Relaxed structures: Na2ZnSnSe4

The Zn and Sn atoms of Na2ZnSnSe4 were arranged in different patterns on the sites that they share. All patterns used one cell of 24 atoms with 6 of these sites, and the atoms and the lattice relaxed.

Na2ZnSnSe4 (I-42m), I-42m order with 100% unlike pairs, relaxed in HSE06 (VASP):
{"group": "I-42m", "cell": {"a": 7.706, "c": 6.596}, "sites": [["Na", "4c", 0, 0.5, 0], ["Se", "8i", 0.1756, 0.1756, 0.7521], ["Sn", "2b", 0, 0, 0.5], ["Zn", "2a", 0, 0, 0]]}

Na2ZnSnSe4 (I-42m), I-42m order with 100% unlike pairs, relaxed in PBEsol (VASP):
{"group": "I-42m", "cell": {"a": 7.588, "c": 6.509}, "sites": [["Na", "4c", 0, 0.5, 0], ["Se", "8i", 0.1799, 0.1799, 0.7567], ["Sn", "2b", 0, 0, 0.5], ["Zn", "2a", 0, 0, 0]]}

Na2ZnSnSe4 (I-42m), I-42m order with 100% unlike pairs, relaxed in r2SCAN (VASP):
{"group": "I-42m", "cell": {"a": 7.682, "c": 6.584}, "sites": [["Na", "4c", 0, 0.5, 0], ["Se", "8i", 0.1764, 0.1764, 0.7544], ["Sn", "2b", 0, 0, 0.5], ["Zn", "2a", 0, 0, 0]]}

Na2ZnSnSe4 (I-42m), I-42m order with 100% unlike pairs, relaxed in SOGGA (VASP):
{"group": "I-42m", "cell": {"a": 7.528, "c": 6.468}, "sites": [["Na", "4c", 0, 0.5, 0], ["Se", "8i", 0.1814, 0.1814, 0.7571], ["Sn", "2b", 0, 0, 0.5], ["Zn", "2a", 0, 0, 0]]}

Na2ZnSnSe4 (Fmm2), relaxed in PBEsol (VASP):
{"group": "Fmm2", "cell": {"a": 10.675, "b": 10.707, "c": 19.49}, "sites": [["Na", "8b", 0.25, 0.25, 0.1642], ["Na", "8b", 0.25, 0.25, 0.3379], ["Na", "8b", 0.25, 0.25, 0.497], ["Se", "8c", 0, 0.1804, 0.2547], ["Se", "8c", 0, 0.1816, 0.5759], ["Se", "8c", 0, 0.1836, 0.9219], ["Se", "8d", 0.1803, 0, 0.7496], ["Se", "8d", 0.1815, 0, 0.0839], ["Se", "8d", 0.1845, 0, 0.4143], ["Sn", "4a", 0, 0, 0.1696], ["Sn", "4a", 0, 0, 0.6588], ["Sn", "4a", 0, 0, 0.8403], ["Zn", "4a", 0, 0, 0.0025], ["Zn", "4a", 0, 0, 0.3399], ["Zn", "4a", 0, 0, 0.4898]]}

Na2ZnSnSe4 (Fmm2), relaxed in r2SCAN (VASP):
{"group": "Fmm2", "cell": {"a": 10.802, "b": 10.839, "c": 19.726}, "sites": [["Na", "8b", 0.25, 0.25, 0.1631], ["Na", "8b", 0.25, 0.25, 0.3382], ["Na", "8b", 0.25, 0.25, 0.4964], ["Se", "8c", 0, 0.177, 0.2538], ["Se", "8c", 0, 0.1781, 0.5777], ["Se", "8c", 0, 0.1795, 0.9207], ["Se", "8d", 0.1763, 0, 0.7497], ["Se", "8d", 0.1777, 0, 0.0845], ["Se", "8d", 0.1809, 0, 0.415], ["Sn", "4a", 0, 0, 0.1697], ["Sn", "4a", 0, 0, 0.6593], ["Sn", "4a", 0, 0, 0.8399], ["Zn", "4a", 0, 0, 0.0023], ["Zn", "4a", 0, 0, 0.3402], ["Zn", "4a", 0, 0, 0.4903]]}

Na2ZnSnSe4 (Fmm2), relaxed in SOGGA (VASP):
{"group": "Fmm2", "cell": {"a": 10.592, "b": 10.626, "c": 19.371}, "sites": [["Na", "8b", 0.25, 0.25, 0.1644], ["Na", "8b", 0.25, 0.25, 0.3378], ["Na", "8b", 0.25, 0.25, 0.4972], ["Se", "8c", 0, 0.1816, 0.2548], ["Se", "8c", 0, 0.183, 0.5758], ["Se", "8c", 0, 0.1853, 0.922], ["Se", "8d", 0.1818, 0, 0.7497], ["Se", "8d", 0.183, 0, 0.0836], ["Se", "8d", 0.186, 0, 0.4144], ["Sn", "4a", 0, 0, 0.1694], ["Sn", "4a", 0, 0, 0.6589], ["Sn", "4a", 0, 0, 0.8404], ["Zn", "4a", 0, 0, 0.0022], ["Zn", "4a", 0, 0, 0.3399], ["Zn", "4a", 0, 0, 0.4898]]}

Na2ZnSnSe4 (I-42m), I-42m order with 33% unlike pairs, relaxed in HSE06 (VASP):
{"group": "I-42m", "cell": {"a": 7.635, "c": 19.663}, "sites": [["Na", "4c", 0, 0.5, 0], ["Na", "8h", 0, 0.5, 0.165], ["Se", "8i", 0.1775, 0.1775, 0.2412], ["Se", "8i", 0.1778, 0.1778, 0.5865], ["Se", "8i", 0.1828, 0.1828, 0.9212], ["Sn", "2b", 0, 0, 0.5], ["Sn", "4e", 0, 0, 0.3234], ["Zn", "2a", 0, 0, 0], ["Zn", "4e", 0, 0, 0.1533]]}

Na2ZnSnSe4 (I-42m), I-42m order with 33% unlike pairs, relaxed in PBEsol (VASP):
{"group": "I-42m", "cell": {"a": 7.525, "c": 19.428}, "sites": [["Na", "4c", 0, 0.5, 0], ["Na", "8h", 0, 0.5, 0.1652], ["Se", "8i", 0.1814, 0.1814, 0.2382], ["Se", "8i", 0.1846, 0.1846, 0.5866], ["Se", "8i", 0.1862, 0.1862, 0.922], ["Sn", "2b", 0, 0, 0.5], ["Sn", "4e", 0, 0, 0.3228], ["Zn", "2a", 0, 0, 0], ["Zn", "4e", 0, 0, 0.1525]]}

Na2ZnSnSe4 (I-42m), I-42m order with 33% unlike pairs, relaxed in r2SCAN (VASP):
{"group": "I-42m", "cell": {"a": 7.616, "c": 19.667}, "sites": [["Na", "4c", 0, 0.5, 0], ["Na", "8h", 0, 0.5, 0.1645], ["Se", "8i", 0.1782, 0.1782, 0.2404], ["Se", "8i", 0.1797, 0.1797, 0.5863], ["Se", "8i", 0.1824, 0.1824, 0.9213], ["Sn", "2b", 0, 0, 0.5], ["Sn", "4e", 0, 0, 0.3231], ["Zn", "2a", 0, 0, 0], ["Zn", "4e", 0, 0, 0.1531]]}

Na2ZnSnSe4 (I-42m), I-42m order with 33% unlike pairs, relaxed in SOGGA (VASP):
{"group": "I-42m", "cell": {"a": 7.468, "c": 19.313}, "sites": [["Na", "4c", 0, 0.5, 0], ["Na", "8h", 0, 0.5, 0.1653], ["Se", "8i", 0.1828, 0.1828, 0.2382], ["Se", "8i", 0.1862, 0.1862, 0.5865], ["Se", "8i", 0.1875, 0.1875, 0.922], ["Sn", "2b", 0, 0, 0.5], ["Sn", "4e", 0, 0, 0.3231], ["Zn", "2a", 0, 0, 0], ["Zn", "4e", 0, 0, 0.1527]]}
